Relaxed structures: P2/c MgWO4(010) on Fm-3m YN(100)

1 cell of MgWO4(010) on 2 of YN(100), with [001] along [001]; the film is strained by +4.9% and −0.4% in the plane and −1.7% along its normal. The learned potential PET-MAD placed the film on the substrate, for up to three pairs of terminations. DFT then relaxed up to 6 Å on each side of the interface, with the rest of the substrate held and the rest of the film rigid, and the same atoms of each slab alone.

The interface (8 Mg, 20 N, 32 O, 8 W and 20 Y atoms), relaxed in r2SCAN+rVV10:
88
Lattice="3.4554 3.4554 0 -3.4554 3.4554 0 0 0 60.48" pbc="T T F"
Y -1.728 5.181 7.724
Y 1.728 5.181 7.724
N -0.005 3.452 7.761
N 3.451 3.452 7.761
N 1.723 1.727 10.088
Y -3.452 3.456 10.106
Y 0.003 3.456 10.106
N 1.723 5.182 10.088
N 0 0 12.559
Y -1.728 1.728 12.559
Y 1.728 1.728 12.559
N 0 3.455 12.559
Y 0 0 15.002
N -1.728 1.728 15.002
N 1.728 1.728 15.002
Y 0 3.455 15.002
N 0 0 17.445
Y -1.728 1.728 17.445
Y 1.728 1.728 17.445
N 0 3.455 17.445
Y 0 0 19.889
N -1.728 1.728 19.889
N 1.728 1.728 19.889
Y 0 3.455 19.889
N 0 0 22.332
Y -1.728 1.728 22.332
Y 1.728 1.728 22.332
N 0 3.455 22.332
Y 0 0 24.775
N -1.728 1.728 24.775
N 1.728 1.728 24.775
Y 0 3.455 24.775
N 0.008 0.019 27.224
Y -1.716 1.727 27.218
N -0.006 3.438 27.237
Y -1.712 5.185 27.212
N 1.616 5.149 29.462
Y -3.417 3.456 29.65
Y 0.03 3.454 29.629
N 1.756 1.762 29.807
O -1.143 3.146 31.821
O 2.774 3.76 31.912
Mg -1.224 5.195 32.075
W -1.097 1.739 32.92
O 0.559 4.855 33.26
O 0.768 2.07 33.398
O -1.166 3.06 34.545
O 2.454 3.818 34.58
W 0.673 3.397 34.993
Mg -2.798 3.414 35.755
O 0.268 4.82 36.026
O 1.009 2.037 36.099
O -1.455 3.084 37.412
O 2.774 3.748 37.412
Mg -1.067 5.143 37.714
W -1.068 1.688 38.481
O 0.751 2.069 38.915
O 0.569 4.761 38.913
O -1.159 3.033 40.123
O 2.478 3.793 40.124
W 0.66 3.415 40.557
Mg -2.794 3.415 41.326
O 1.047 2.02 41.627
O 0.272 4.811 41.625
O -1.455 3.084 42.964
O 2.774 3.748 42.964
Mg -1.067 5.143 43.266
W -1.068 1.688 44.034
O 0.751 2.069 44.467
O 0.569 4.761 44.466
O -1.159 3.033 45.675
O 2.478 3.793 45.677
W 0.66 3.415 46.11
Mg -2.794 3.415 46.879
O 1.047 2.02 47.179
O 0.272 4.811 47.177
O -1.429 3.087 48.503
O 2.746 3.744 48.504
Mg -1.067 5.143 48.838
W -1.068 1.688 49.567
O 0.734 2.021 50.041
O 0.586 4.81 50.04
O -1.139 3.095 51.217
O 2.46 3.733 51.22
W 0.662 3.412 51.739
Mg -2.795 3.414 52.173
O 0.859 1.968 52.761
O 0.461 4.855 52.762

The strained slab of P2/c MgWO4(010) alone (8 Mg, 32 O and 8 W atoms), relaxed in r2SCAN+rVV10:
48
Lattice="3.4554 3.4554 0 -3.4554 3.4554 0 0 0 34.56" pbc="T T F"
O -1.259 3.119 6.805
O 2.609 3.705 6.805
Mg -1.053 5.14 7.378
W -1.052 1.685 7.835
O 0.751 2.007 8.348
O 0.599 4.819 8.347
O -1.131 3.074 9.526
O 2.479 3.756 9.526
W 0.673 3.416 9.992
Mg -2.781 3.417 10.732
O 1.036 2.021 11.059
O 0.312 4.811 11.059
O -1.442 3.085 12.396
O 2.788 3.75 12.396
Mg -1.053 5.145 12.698
W -1.055 1.69 13.466
O 0.764 2.07 13.899
O 0.582 4.763 13.898
O -1.146 3.034 15.107
O 2.492 3.795 15.108
W 0.673 3.416 15.541
Mg -2.781 3.417 16.311
O 1.06 2.021 16.611
O 0.285 4.813 16.609
O -1.442 3.085 17.949
O 2.788 3.75 17.949
Mg -1.053 5.145 18.251
W -1.055 1.69 19.019
O 0.764 2.07 19.452
O 0.582 4.763 19.451
O -1.146 3.034 20.66
O 2.492 3.795 20.661
W 0.673 3.416 21.094
Mg -2.781 3.417 21.864
O 1.06 2.021 22.164
O 0.285 4.813 22.162
O -1.415 3.088 23.487
O 2.76 3.746 23.488
Mg -1.053 5.144 23.823
W -1.055 1.69 24.551
O 0.747 2.022 25.025
O 0.6 4.811 25.024
O -1.125 3.096 26.202
O 2.474 3.735 26.204
W 0.675 3.414 26.723
Mg -2.781 3.416 27.157
O 0.873 1.97 27.746
O 0.474 4.856 27.747
